Relaxed point defects in TeSeIn2Ge2 (R3m)

Each is one defect in a periodic cell, named by the atoms that it adds and removes. Nearby atoms may have rearranged, and its site needn't be the most stable one. Unless it was free, the lattice is the bulk crystal's, which may come from another functional.

One Se vacancy (Ge16In16Se7Te8, charge -3, atomic moments summing to 0.6 μB), loosely relaxed in r2SCAN+rVV10:
47
Lattice="2.0507 -10.6559 0 -10.2536 -3.552 0 0 -4.7359 -12.0081" pbc="T T T"
Ge 0.026 -14.282 -11.693
Ge -6.129 -17.759 -11.59
Ge -4.067 -14.211 -11.585
Ge -6.103 -10.639 -11.598
Ge -4.009 -7.107 -11.633
Ge -0.021 -7.123 -11.644
Ge -8.19 -14.199 -11.547
Ge -1.994 -10.638 -11.526
In 0.016 -14.275 -9.054
In -6.165 -10.726 -8.971
In -4.078 -7.158 -9.015
In -0.016 -7.168 -9.029
In -8.197 -7.125 -8.953
In -8.142 -14.297 -8.912
In -4.093 -14.257 -8.948
In -2.038 -10.721 -8.917
Te -8.231 -11.894 -7.459
Te -6.131 -8.339 -7.484
Te -2.046 -8.325 -7.457
Te -4.058 -4.785 -7.477
Te -0.003 -4.797 -7.484
Te -6.088 -15.458 -7.366
Te 0.031 -11.954 -7.436
Te -4.113 -11.9 -7.429
Se -2.205 -10.468 -4.251
Se -8.199 -14.156 -4.182
Se -6.19 -10.571 -4.182
Se -0.001 -7.096 -4.216
Se -4.151 -6.931 -4.173
Se -4.07 -14.16 -4.134
Se -8.314 -7.089 -4.106
In -0.176 -12.336 -3.547
In -0.533 -4.594 -3.143
In -3.625 -4.421 -3.104
In -8.239 -11.811 -3.005
In -4.108 -11.774 -3.017
In -6.194 -8.172 -2.999
In -2.106 -8.172 -3.017
In -8.213 -4.681 -3.014
Ge -2.03 -1.221 -0.687
Ge 0.04 -4.755 -0.47
Ge -8.191 -11.819 -0.372
Ge -4.061 -11.848 -0.372
Ge -6.136 -8.281 -0.356
Ge -2.026 -8.249 -0.367
Ge -8.2 -4.746 -0.368
Ge -4.048 -4.737 -0.436

One interstitial In atom (Ge16In17Se8Te8, charge +3), relaxed in r2SCAN+rVV10:
49
Lattice="2.0507 -10.6559 0 -10.2536 -3.552 0 0 -4.7359 -12.0081" pbc="T T T"
Ge -8.219 -14.224 -11.684
Ge -2.038 -10.668 -11.676
Ge -6.174 -17.758 -11.553
Ge -4.123 -14.21 -11.646
Ge 0.018 -14.205 -11.645
Ge -6.163 -10.679 -11.622
Ge -4.107 -7.088 -11.598
Ge 0.022 -7.104 -11.568
In -2.005 -10.633 -9.074
In -4.15 -14.318 -9.045
In 0.065 -14.306 -9.048
In -8.053 -14.161 -9.044
In -6.34 -10.6 -8.986
In -4.121 -7.318 -8.985
In -0.021 -7.159 -8.927
In -8.25 -7.136 -8.921
Te -4.096 -11.871 -7.668
Te 0.024 -11.892 -7.613
Te -4.092 -4.787 -7.571
Te -6.147 -15.419 -7.433
Te -8.222 -11.908 -7.424
Te -2.059 -8.37 -7.431
Te -6.181 -8.315 -7.416
Te -0.03 -4.795 -7.426
In -2.052 -13.007 -5.853
Se -8.227 -14.181 -4.289
Se -6.112 -10.619 -4.288
Se 0.025 -7.071 -4.292
Se -8.182 -7.047 -4.299
Se -4.087 -7.035 -4.286
Se -4.05 -14.135 -4.163
Se -2.054 -10.681 -4.159
Se -2.131 -3.479 -4.122
In -8.166 -11.809 -3.065
In -6.127 -8.248 -3.074
In 0.096 -4.737 -3.059
In -2.031 -8.157 -3.036
In -8.286 -4.738 -3.022
In -4.165 -11.764 -2.913
In 0.06 -11.747 -2.908
In -4.132 -4.778 -2.907
Ge -8.198 -11.851 -0.427
Ge -6.173 -8.29 -0.429
Ge -2.057 -8.314 -0.396
Ge -8.206 -4.709 -0.359
Ge -0.021 -4.704 -0.399
Ge -4.137 -11.845 -0.319
Ge -4.12 -4.734 -0.309
Ge -2.037 -1.185 -0.314

One interstitial In atom (Ge16In17Se8Te8, charge -1), loosely relaxed in r2SCAN+rVV10:
49
Lattice="2.0507 -10.6559 0 -10.2536 -3.552 0 0 -4.7359 -12.0081" pbc="T T T"
Ge -0.052 -14.095 -11.854
Ge -2.042 -10.624 -11.742
Ge -8.16 -14.15 -11.569
Ge -6.148 -10.615 -11.629
Ge -4.11 -7.057 -11.586
Ge -0.001 -7.036 -11.613
Ge -3.972 -14.137 -11.505
Ge -6.108 -17.663 -11.417
In -1.803 -13.896 -9.561
In 1.268 -13.789 -9.433
In -2.228 -10.835 -9.108
In -6.212 -10.802 -9.012
In -0.071 -7.191 -8.984
In -4.788 -14.694 -8.891
In -8.277 -14.429 -8.906
In -4.159 -7.177 -8.943
In -8.174 -7.195 -8.694
Te -4.234 -12.121 -7.57
Te -2.103 -8.499 -7.574
Te -0.246 -12.051 -7.495
Te -8.267 -11.987 -7.532
Te -6.111 -8.509 -7.406
Te -4.429 -4.927 -7.354
Te -0.15 -4.973 -7.327
Te -6.597 -15.673 -6.928
Se -2.028 -10.597 -4.351
Se -4.103 -6.92 -4.399
Se 0.137 -6.912 -4.424
Se -6.058 -10.527 -4.317
Se -2.023 -3.444 -4.268
Se -8.208 -14.056 -4.194
Se -4.113 -14.041 -4.218
Se -8.13 -6.947 -4.143
In -1.972 -8.128 -3.33
In -8.138 -11.633 -3.056
In -4.094 -4.607 -3.057
In -4.058 -11.673 -2.982
In -0.002 -11.728 -3.033
In -6.034 -8.193 -3.015
In 0.037 -4.628 -3.039
In -8.189 -4.548 -2.943
Ge -2.124 -8.158 -0.729
Ge -8.143 -11.749 -0.42
Ge -6.079 -8.252 -0.359
Ge -4.116 -4.668 -0.417
Ge 0.03 -4.673 -0.397
Ge -2.076 -1.138 -0.406
Ge -4.094 -11.745 -0.34
Ge -8.206 -4.619 -0.308

One interstitial In atom (Ge16In17Se8Te8, charge -3), loosely relaxed in r2SCAN+rVV10:
49
Lattice="2.0507 -10.6559 0 -10.2536 -3.552 0 0 -4.7359 -12.0081" pbc="T T T"
Ge -2.006 -10.666 -11.684
Ge -4.108 -7.108 -11.668
Ge 0.018 -7.086 -11.688
Ge -6.079 -10.66 -11.647
Ge -8.164 -14.159 -11.472
Ge -3.896 -14.226 -11.52
Ge -6.122 -17.744 -11.443
In -1.725 -14.072 -9.892
In 1.031 -13.501 -9.196
In -0.121 -7.18 -9.059
In -2.068 -11.343 -9.044
In -6.061 -10.708 -9.025
In -4.08 -7.092 -9.022
In -4.775 -14.517 -8.867
In -8.296 -14.247 -8.767
In -8.312 -7.202 -8.759
Te -2.122 -8.626 -7.783
Te -8.213 -11.756 -7.561
Te -6.108 -8.355 -7.517
Te -4.328 -4.796 -7.484
Te -4.278 -12.059 -7.38
Te -0.206 -4.964 -7.377
Te -6.536 -15.67 -6.966
Te -0.081 -11.709 -7.039
Se -4.176 -6.951 -4.507
Se 0.175 -7.024 -4.416
Se -2.109 -10.646 -4.316
Se -1.989 -3.617 -4.342
Se -4.115 -14.104 -4.247
Se -6.163 -10.586 -4.248
Se -8.123 -6.993 -4.182
Se -8.174 -14.063 -4.122
In -2.036 -8.119 -3.412
In -0.013 -11.861 -3.184
In -4.087 -4.692 -3.09
In 0.081 -4.735 -3.051
In -4.133 -11.747 -2.975
In -6.038 -8.224 -2.995
In -8.16 -4.622 -2.948
In -8.205 -11.693 -2.849
Ge -2.156 -8.134 -0.838
Ge -2.067 -1.262 -0.578
Ge -4.073 -4.719 -0.459
Ge 0.038 -4.721 -0.416
Ge -4.135 -11.815 -0.349
Ge -6.041 -8.319 -0.322
Ge -8.16 -4.684 -0.321
Ge -8.227 -11.819 -0.185
Ge -0.142 -9.516 -0.04

One interstitial In atom (Ge16In17Se8Te8, charge +2, atomic moments summing to 0.6 μB), relaxed in r2SCAN+rVV10:
49
Lattice="2.0507 -10.6559 0 -10.2536 -3.552 0 0 -4.7359 -12.0081" pbc="T T T"
Ge -8.191 -14.217 -11.668
Ge -6.172 -17.762 -11.562
Ge -4.117 -14.206 -11.64
Ge 0.018 -14.205 -11.628
Ge -6.178 -10.669 -11.64
Ge -2.036 -10.664 -11.646
Ge -4.108 -7.103 -11.605
Ge 0.015 -7.113 -11.551
In -8.049 -14.162 -9.052
In -4.139 -14.297 -9.034
In 0.059 -14.288 -9.025
In -2.012 -10.654 -9.043
In -6.337 -10.611 -9.019
In -4.119 -7.3 -8.995
In -0.026 -7.164 -8.915
In -8.251 -7.141 -8.929
Te -4.152 -11.847 -7.663
Te 0.071 -11.862 -7.61
Te -4.092 -4.821 -7.582
Te -6.141 -15.426 -7.444
Te -8.217 -11.904 -7.425
Te -2.069 -8.369 -7.429
Te -6.183 -8.325 -7.438
Te -0.024 -4.797 -7.421
In -2.057 -12.999 -5.851
Se -8.232 -14.175 -4.29
Se -6.125 -10.618 -4.288
Se 0.027 -7.062 -4.281
Se -8.188 -7.048 -4.3
Se -4.075 -7.039 -4.296
Se -4.105 -14.171 -4.149
Se -2.055 -10.641 -4.144
Se -2.071 -3.509 -4.122
In -8.172 -11.809 -3.058
In -6.121 -8.239 -3.086
In -2.029 -8.16 -3.022
In -8.303 -4.741 -3.011
In 0.098 -4.733 -3.03
In -4.166 -11.777 -2.935
In 0.055 -11.766 -2.924
In -4.123 -4.767 -2.935
Ge -8.197 -11.845 -0.418
Ge -6.162 -8.281 -0.447
Ge -2.053 -8.301 -0.39
Ge -8.232 -4.713 -0.375
Ge -0.005 -4.714 -0.386
Ge -4.132 -11.843 -0.333
Ge -4.119 -4.742 -0.335
Ge -2.039 -1.187 -0.319

One interstitial Ge atom (Ge17In16Se8Te8, charge +4), relaxed in r2SCAN+rVV10:
49
Lattice="2.0507 -10.6559 0 -10.2536 -3.552 0 0 -4.7359 -12.0081" pbc="T T T"
Ge -4.128 -9.494 -11.978
Ge -4.166 -14.165 -11.787
Ge 0.047 -14.162 -11.79
Ge -4.111 -7.027 -11.651
Ge -6.193 -17.741 -11.605
Ge -8.2 -14.208 -11.597
Ge 0.033 -7.102 -11.574
Ge -6.246 -10.671 -11.461
Ge -1.988 -10.668 -11.505
In -4.458 -14.101 -9.173
In 0.236 -14.149 -9.18
In -4.147 -7.436 -9.035
In -8.244 -7.141 -8.961
In -8.266 -14.272 -8.93
In -2.026 -10.801 -8.874
In -0.028 -7.183 -8.941
In -6.299 -10.753 -8.819
Te -4.173 -4.74 -8.33
Te -6.167 -15.437 -7.456
Te -4.142 -11.93 -7.456
Te -2.086 -8.369 -7.468
Te -0.064 -4.805 -7.482
Te -8.318 -11.957 -7.364
Te -0.002 -12.003 -7.405
Te -6.216 -8.32 -7.438
Ge -4.012 -4.608 -5.577
Se -8.137 -14.151 -4.291
Se -6.036 -10.538 -4.34
Se -1.977 -10.546 -4.275
Se -8.246 -7.024 -4.348
Se 0.088 -7.023 -4.315
Se -3.939 -14.214 -4.078
Se -4.074 -6.875 -4.124
Se -2.144 -3.546 -3.97
In -8.076 -11.754 -3.13
In -6.244 -8.208 -3.092
In -1.911 -8.185 -3.054
In -4.02 -11.672 -3.037
In 0.064 -11.658 -3.004
In -8.236 -4.747 -3.001
In 0.098 -4.739 -2.992
In -4.107 -4.706 -2.514
Ge -8.167 -11.783 -0.499
Ge -4.155 -11.835 -0.386
Ge -6.226 -8.22 -0.439
Ge -2.075 -8.249 -0.388
Ge -8.209 -4.701 -0.353
Ge -2.008 -1.186 -0.35
Ge 0.003 -4.714 -0.334

One interstitial Ge atom (Ge17In16Se8Te8, charge -2), loosely relaxed in r2SCAN+rVV10:
49
Lattice="2.0507 -10.6559 0 -10.2536 -3.552 0 0 -4.7359 -12.0081" pbc="T T T"
Ge -6.097 -17.746 -11.596
Ge -8.226 -14.163 -11.575
Ge -4.105 -14.192 -11.601
Ge -6.161 -10.624 -11.556
Ge -4.092 -7.102 -11.592
Ge -0.049 -7.088 -11.564
Ge -0.018 -14.168 -11.506
Ge -2.084 -10.603 -11.539
In -8.276 -14.195 -8.96
In -4.113 -14.205 -8.979
In -8.095 -7.112 -9.012
In -4.109 -7.131 -8.973
In -0.037 -14.187 -8.882
In -6.188 -10.668 -8.929
In -2.005 -10.582 -8.919
In -0.009 -7.146 -8.947
Te 0.095 -4.722 -7.577
Te -6.18 -15.398 -7.522
Te -4.086 -11.832 -7.483
Te -4.162 -4.769 -7.451
Te -8.216 -11.858 -7.402
Te -6.129 -8.306 -7.409
Te -2.065 -8.235 -7.382
Te -0.014 -11.826 -7.344
Ge -1.052 -13.34 -4.922
Se -1.754 -4.745 -4.893
Se -4.463 -14.173 -4.257
Se -8.285 -14.148 -4.159
Se -2.184 -10.411 -4.16
Se -8.241 -7.075 -4.193
Se -6.21 -10.581 -4.145
Se 0.112 -7.276 -4.083
Se -4.205 -6.943 -4.11
In -4.11 -11.838 -3.068
In -4.134 -4.345 -3.087
In -0.094 -11.876 -3.019
In -6.163 -8.207 -2.969
In 0.007 -4.808 -3.041
In -8.373 -4.739 -2.954
In -8.119 -11.896 -2.869
In -2.138 -8.103 -2.945
Ge -4.077 -11.822 -0.427
Ge -6.182 -8.248 -0.352
Ge -4.126 -4.719 -0.437
Ge -0.054 -4.702 -0.397
Ge -2.078 -1.115 -0.376
Ge -8.197 -11.82 -0.269
Ge -2.066 -8.222 -0.327
Ge -8.248 -4.735 -0.337

One interstitial Ge atom (Ge17In16Se8Te8, charge -4), loosely relaxed in r2SCAN+rVV10:
49
Lattice="2.0507 -10.6559 0 -10.2536 -3.552 0 0 -4.7359 -12.0081" pbc="T T T"
Ge -6.096 -17.766 -11.775
Ge 0.118 -7.087 -11.791
Ge 0.031 -14.169 -11.739
Ge -8.159 -14.111 -11.685
Ge -6.149 -10.541 -11.725
Ge -4.054 -7.126 -11.685
Ge -4.014 -14.064 -11.483
Ge -1.788 -10.615 -11.308
In -8.213 -7.386 -9.151
In -0.065 -7.393 -9.157
In -0.136 -14.261 -9.132
In -5.835 -11.19 -9.124
In -4.119 -7.231 -9.065
In -8.429 -14.28 -9.029
In -4.503 -13.87 -8.856
In -2.733 -10.934 -8.783
Te -0.13 -4.932 -7.753
Te -6.142 -8.602 -7.696
Te -4.285 -4.8 -7.748
Te -6.389 -15.666 -7.629
Te -8.244 -11.911 -7.554
Te -0.248 -11.945 -7.565
Te -2.115 -8.413 -7.493
Te -4.293 -12.441 -6.355
Ge -4.245 -14.844 -5.262
Se -1.869 -3.324 -4.55
Se -8.121 -7.173 -4.487
Se -8.513 -13.946 -4.439
Se -4.123 -6.961 -4.381
Se 0.002 -6.974 -4.386
Se -6.183 -10.514 -4.187
Se -2.055 -10.369 -4.19
In -8.325 -4.54 -3.564
In 0.087 -4.589 -3.199
In -0.058 -11.754 -3.095
In -8.267 -11.705 -3.064
In -6.132 -8.094 -3.038
In -2.046 -7.977 -3.009
In -4.05 -11.506 -2.938
Se -5.507 -3.426 -2.923
In -3.264 -4.885 -2.831
Ge -8.163 -4.682 -0.806
Ge 0.023 -4.698 -0.575
Ge -2.007 -1.183 -0.459
Ge -8.165 -11.76 -0.443
Ge -6.07 -8.201 -0.421
Ge -2.027 -8.13 -0.375
Ge -4.058 -11.683 -0.314
Ge -3.915 -4.825 -0.256

One interstitial Ge atom (Ge17In16Se8Te8, charge +1, atomic moments summing to 0.5 μB), relaxed in r2SCAN+rVV10:
49
Lattice="2.0507 -10.6559 0 -10.2536 -3.552 0 0 -4.7359 -12.0081" pbc="T T T"
Ge -8.191 -14.209 -11.655
Ge -6.163 -10.663 -11.654
Ge -6.162 -17.771 -11.589
Ge -4.107 -14.207 -11.609
Ge -0.002 -14.194 -11.607
Ge -2.038 -10.673 -11.606
Ge -4.098 -7.095 -11.614
Ge 0.007 -7.114 -11.561
In -4.138 -14.275 -8.981
In 0.014 -14.252 -8.982
In -8.125 -14.215 -9.035
In -2.044 -10.693 -8.977
In -6.272 -10.64 -9.031
In -8.237 -7.16 -8.959
In -4.106 -7.214 -8.991
In -0.017 -7.181 -8.93
Te -6.159 -15.457 -7.456
Te -8.182 -11.911 -7.456
Te -4.155 -11.873 -7.501
Te 0.035 -11.868 -7.49
Te -6.157 -8.338 -7.475
Te -4.111 -4.778 -7.476
Te -0.02 -4.799 -7.457
Te -2.077 -8.353 -7.437
Ge -2.055 -13.001 -5.866
Se -8.224 -14.155 -4.283
Se -6.139 -10.623 -4.262
Se -8.203 -7.066 -4.275
Se 0.02 -7.052 -4.275
Se -4.08 -7.034 -4.301
Se -4.079 -14.169 -4.211
Se -2.046 -10.669 -4.234
Se -2.061 -3.485 -4.209
In -6.113 -8.239 -3.073
In -2.029 -8.212 -3.056
In -8.187 -11.801 -3.035
In -4.127 -11.798 -2.981
In 0.045 -11.769 -2.966
In -8.254 -4.727 -3.039
In -4.088 -4.738 -2.976
In 0.062 -4.727 -3.024
Ge -8.21 -11.841 -0.399
Ge -4.127 -11.835 -0.358
Ge -6.152 -8.281 -0.439
Ge -2.071 -8.291 -0.408
Ge -8.241 -4.723 -0.404
Ge -4.1 -4.735 -0.358
Ge -0.02 -4.715 -0.382
Ge -2.043 -1.17 -0.346

One interstitial Ge atom (Ge17In16Se8Te8, charge +3, atomic moments summing to 0.7 μB), relaxed in r2SCAN+rVV10:
49
Lattice="2.0507 -10.6559 0 -10.2536 -3.552 0 0 -4.7359 -12.0081" pbc="T T T"
Ge -4.171 -14.169 -11.776
Ge 0.052 -14.168 -11.746
Ge -6.188 -17.745 -11.606
Ge -8.203 -14.218 -11.585
Ge -4.11 -7.071 -11.621
Ge 0.022 -7.103 -11.57
Ge -6.228 -10.677 -11.479
Ge -1.997 -10.671 -11.497
In -4.464 -14.08 -9.173
In 0.264 -14.111 -9.146
In -4.134 -7.421 -9.025
In -8.232 -7.146 -8.959
In -8.253 -14.267 -8.919
In -2.029 -10.772 -8.867
In -0.031 -7.172 -8.935
In -6.271 -10.734 -8.838
Te -2.112 -15.371 -8.36
Te -0.05 -4.801 -7.456
Te -6.155 -15.443 -7.449
Te -0.002 -11.971 -7.378
Te -8.294 -11.938 -7.377
Te -4.136 -11.922 -7.443
Te -6.202 -8.315 -7.426
Te -2.082 -8.348 -7.431
Ge -4.006 -4.642 -5.623
Se -8.255 -7.016 -4.353
Se -8.152 -14.148 -4.277
Se -6.054 -10.547 -4.336
Se -1.992 -10.547 -4.271
Se 0.064 -7.019 -4.307
Se -4.088 -6.939 -4.153
Se -3.961 -14.211 -4.123
Se -2.117 -3.528 -4.004
In -8.094 -11.748 -3.124
In -6.262 -8.213 -3.088
In -4.035 -11.69 -3.032
In 0.044 -11.667 -2.987
In -1.928 -8.192 -3.032
In -8.232 -4.736 -3.002
In 0.093 -4.729 -2.983
In -4.103 -4.724 -2.592
Ge -8.173 -11.788 -0.495
Ge -4.14 -11.844 -0.383
Ge -2.067 -8.254 -0.377
Ge -6.235 -8.229 -0.448
Ge -8.208 -4.71 -0.352
Ge 0.003 -4.721 -0.334
Ge -2.027 -1.185 -0.346
Ge -4.123 -4.774 -0.055

One interstitial Ge atom (Ge17In16Se8Te8, charge -1, atomic moments summing to 0.5 μB), loosely relaxed in r2SCAN+rVV10:
49
Lattice="2.0507 -10.6559 0 -10.2536 -3.552 0 0 -4.7359 -12.0081" pbc="T T T"
Ge -6.124 -17.734 -11.568
Ge -8.207 -14.175 -11.571
Ge -4.106 -14.173 -11.57
Ge -6.141 -10.618 -11.601
Ge -4.085 -7.079 -11.609
Ge -0.04 -7.066 -11.576
Ge -0.018 -14.173 -11.546
Ge -2.058 -10.604 -11.502
In -8.204 -14.197 -8.96
In -6.14 -10.667 -8.967
In -4.094 -7.157 -8.99
In -8.144 -7.098 -8.966
In -0.031 -7.131 -8.958
In -4.124 -14.191 -8.948
In -0.03 -14.211 -8.921
In -2.034 -10.611 -8.871
Te -6.162 -15.399 -7.456
Te -8.202 -11.836 -7.466
Te -4.15 -4.788 -7.487
Te 0.05 -4.733 -7.526
Te -4.105 -11.838 -7.428
Te 0.026 -11.844 -7.38
Te -6.133 -8.314 -7.446
Te -2.057 -8.245 -7.379
Ge -1.204 -13.214 -5.078
Se -1.923 -4.64 -4.741
Se -8.255 -14.192 -4.181
Se -4.205 -14.155 -4.178
Se -6.229 -10.65 -4.178
Se -2.207 -10.345 -4.163
Se -8.247 -7.064 -4.193
Se -4.267 -7.074 -4.18
Se 0.08 -7.199 -4.123
In -0.151 -11.868 -3.074
In -4.106 -11.756 -3.008
In -6.219 -8.295 -2.974
In 0.021 -4.776 -2.994
In -8.277 -4.701 -2.97
In -4.067 -4.649 -3.05
In -8.179 -11.915 -2.907
In -2.137 -8.067 -2.936
Ge -4.096 -11.801 -0.375
Ge -6.171 -8.252 -0.361
Ge -4.086 -4.698 -0.405
Ge -0.035 -4.692 -0.351
Ge -2.073 -1.118 -0.424
Ge -8.208 -11.819 -0.301
Ge -2.071 -8.21 -0.319
Ge -8.231 -4.709 -0.345

One interstitial Te atom (Ge16In16Se8Te9, charge +2), loosely relaxed in r2SCAN+rVV10:
49
Lattice="2.0507 -10.6559 0 -10.2536 -3.552 0 0 -4.7359 -12.0081" pbc="T T T"
Ge -4.303 -14.208 -11.683
Ge -6.177 -10.668 -11.675
Ge -4.127 -7.064 -11.666
Ge -0.001 -7.107 -11.681
Ge -6.164 -17.791 -11.649
Ge -8.253 -14.207 -11.634
Ge -2.094 -10.616 -11.645
Te -1.33 -14.236 -9.86
In -6.131 -10.708 -9.068
In -0.076 -7.185 -9.061
In -8.219 -14.294 -9.001
In -4.337 -14.213 -9.022
In -2.091 -10.8 -9.016
In -8.227 -7.156 -9.033
In -4.02 -7.106 -9.037
Te -8.182 -11.869 -7.613
Te -6.103 -8.336 -7.626
Te -4.135 -11.921 -7.476
Te -2.07 -8.36 -7.527
Te -6.231 -15.51 -7.45
Te 0.277 -4.992 -7.324
Te -0.022 -11.454 -7.199
Te -4.301 -4.966 -7.136
In -1.953 -3.494 -7.124
Se -6.137 -10.593 -4.372
Se -8.213 -7.013 -4.362
Se -8.143 -14.135 -4.325
Se -4.101 -14.134 -4.292
Se -2.088 -10.598 -4.295
Se 0.004 -7.09 -4.256
Se -4.071 -7.006 -4.289
Se -2.011 -3.55 -4.235
In 0.033 -11.753 -3.206
In -6.188 -8.233 -3.156
In -8.143 -11.781 -3.12
In -4.137 -11.774 -3.065
In -2.052 -8.255 -3.088
In -8.185 -4.688 -3.071
In 0.109 -4.723 -3.051
In -4.149 -4.664 -3.028
Ge -2.061 -1.316 -0.605
Ge -8.141 -11.793 -0.479
Ge -6.282 -8.251 -0.53
Ge -8.22 -4.737 -0.451
Ge -4.157 -11.829 -0.439
Ge -2.188 -8.265 -0.373
Ge -4.159 -4.703 -0.414
Ge -0.036 -4.732 -0.425
Ge 0.068 -9.575 -0.117

One interstitial Te atom (Ge16In16Se8Te9, charge +4), relaxed in r2SCAN+rVV10:
49
Lattice="2.0507 -10.6559 0 -10.2536 -3.552 0 0 -4.7359 -12.0081" pbc="T T T"
Ge -2.059 -10.632 -11.787
Ge -4.109 -7.079 -11.798
Ge -6.173 -17.734 -11.675
Ge -6.154 -10.607 -11.679
Ge 0.007 -7.073 -11.698
Ge -8.21 -14.174 -11.639
Te -2.04 -14.204 -9.993
In -2.142 -11.102 -9.204
In -4.069 -7.415 -9.217
In -6.259 -10.67 -9.073
In -0.098 -7.238 -9.104
In -8.12 -7.095 -9.07
In -8.165 -14.193 -9.027
Te -2.071 -8.511 -7.679
Te -8.229 -11.842 -7.554
Te -6.104 -8.3 -7.565
Te -4.195 -11.552 -7.354
Te -0.065 -11.493 -7.372
Te -4.046 -5.015 -7.424
Te 0.385 -5.033 -7.431
Te -6.571 -15.672 -7.255
In -4.325 -14.209 -6.859
In -1.743 -3.467 -6.863
Se -2.05 -10.656 -4.454
Se -4.12 -7.004 -4.506
Se 0.114 -7.072 -4.426
Se -8.163 -14.102 -4.343
Se -6.2 -10.576 -4.325
Se -8.129 -7.064 -4.29
Se -4.12 -14.161 -4.169
Se -1.959 -3.516 -4.17
In -2.022 -8.22 -3.492
In -4.116 -11.664 -3.151
In 0.025 -11.662 -3.16
In -6.088 -8.241 -3.082
In -4.068 -4.787 -3.094
In 0.172 -4.799 -3.068
In -8.192 -11.8 -3.039
In -8.307 -4.74 -3.043
Ge -2.092 -8.162 -0.832
Ge -2.049 -1.227 -0.554
Ge -4.134 -11.875 -0.538
Ge -4.127 -4.711 -0.489
Ge 0.004 -4.693 -0.454
Ge -8.229 -11.789 -0.385
Ge -6.166 -8.235 -0.396
Ge -8.215 -4.695 -0.44
Ge -4.023 -9.476 -0.007
Ge -0.107 -9.485 -0.017

One interstitial Te atom (Ge16In16Se8Te9, charge -2), loosely relaxed in r2SCAN+rVV10:
49
Lattice="2.0507 -10.6559 0 -10.2536 -3.552 0 0 -4.7359 -12.0081" pbc="T T T"
Ge -2.197 -10.158 -11.783
Ge -6.075 -10.528 -11.681
Ge -6.145 -17.936 -11.562
Ge 0.091 -7.348 -11.641
Ge -7.877 -14.191 -11.497
Ge -4.142 -6.784 -11.533
Ge 0.496 -14.472 -11.271
Ge -5.403 -14.599 -11.209
Te -2.057 -13.92 -11.15
In -2.126 -10.926 -9.241
In -6.168 -10.768 -9.055
In 0.055 -7.26 -9
In -8.232 -14.447 -8.913
In -8.245 -7.216 -8.898
In -4.099 -7.155 -8.935
In -4.277 -14.358 -8.811
In 0.182 -14.401 -8.657
Te -2.036 -8.484 -7.619
Te -8.142 -11.991 -7.495
Te -4.127 -11.902 -7.496
Te -0.139 -11.916 -7.451
Te -6.124 -8.423 -7.496
Te -4.143 -4.827 -7.382
Te 0.142 -5.028 -7.265
Te -6.279 -15.616 -7.218
Se -4.095 -6.844 -4.48
Se -4.137 -14.008 -4.267
Se 0.132 -7.008 -4.309
Se -8.206 -14.086 -4.203
Se -6.162 -10.551 -4.163
Se -8.146 -7.011 -4.239
Se -2.006 -3.404 -4.213
Se -2.049 -10.58 -4.137
In -2.034 -8.077 -3.295
In -6.041 -8.127 -3.076
In -4.12 -4.56 -3.058
In -8.175 -4.629 -3.028
In 0.045 -4.64 -2.968
In -8.212 -11.757 -2.87
In -4.134 -11.714 -2.879
In 0.051 -11.724 -2.897
Ge -2.78 -7.483 -0.9
Ge -5.188 -7.875 -0.618
Ge 0.124 -4.974 -0.354
Ge -8.234 -4.85 -0.405
Ge -4.281 -4.295 -0.418
Ge -1.895 -1.279 -0.268
Ge -8.102 -11.813 -0.227
Ge -4.249 -11.767 -0.245

One interstitial Te atom (Ge16In16Se8Te9, charge -4), loosely relaxed in r2SCAN+rVV10:
49
Lattice="2.0507 -10.6559 0 -10.2536 -3.552 0 0 -4.7359 -12.0081" pbc="T T T"
Ge -2.309 -10.173 -11.829
Ge -6.097 -10.503 -11.673
Ge 0.32 -14.383 -11.624
Ge 0.029 -7.301 -11.606
Ge -6.124 -17.926 -11.515
Ge -7.998 -14.213 -11.539
Ge -4.181 -6.756 -11.498
Ge -5.492 -14.544 -11.191
Te -2.147 -13.717 -11.099
In -2.134 -10.936 -9.269
In -8.269 -14.49 -8.955
In -6.151 -10.734 -9.039
In 0.007 -7.235 -8.96
In 0.201 -14.421 -8.909
In -8.269 -7.237 -8.852
In -4.101 -7.135 -8.895
In -4.27 -14.369 -8.822
Te -2.058 -8.525 -7.591
Te -8.147 -12.019 -7.541
Te -0.159 -11.972 -7.49
Te -4.127 -11.898 -7.482
Te -6.128 -8.414 -7.429
Te -4.101 -4.793 -7.389
Te -6.29 -15.599 -7.228
Te 0.051 -4.984 -7.235
Se 0.212 -6.951 -4.358
Se -4.023 -6.834 -4.299
Se -2.018 -3.493 -4.26
Se -8.183 -14.119 -4.222
Se -4.196 -13.972 -4.238
Se -2.064 -10.628 -4.166
Se -6.072 -10.495 -4.199
Se -8.208 -6.988 -4.206
In -6.023 -8.046 -3.129
In -4.171 -4.563 -3.078
In 0.02 -11.793 -3.006
In -8.132 -11.717 -2.951
In 0.006 -4.712 -2.976
In -8.187 -4.625 -2.992
In -4.092 -11.666 -2.859
In -0.898 -8.726 -2.391
Ge -2.86 -7.443 -1.133
Ge -5.236 -7.855 -0.639
Ge -8.258 -4.83 -0.364
Ge -4.341 -4.227 -0.438
Ge -1.968 -1.3 -0.368
Ge -8.058 -11.832 -0.285
Ge 0.006 -4.921 -0.347
Ge -4.272 -11.692 -0.211
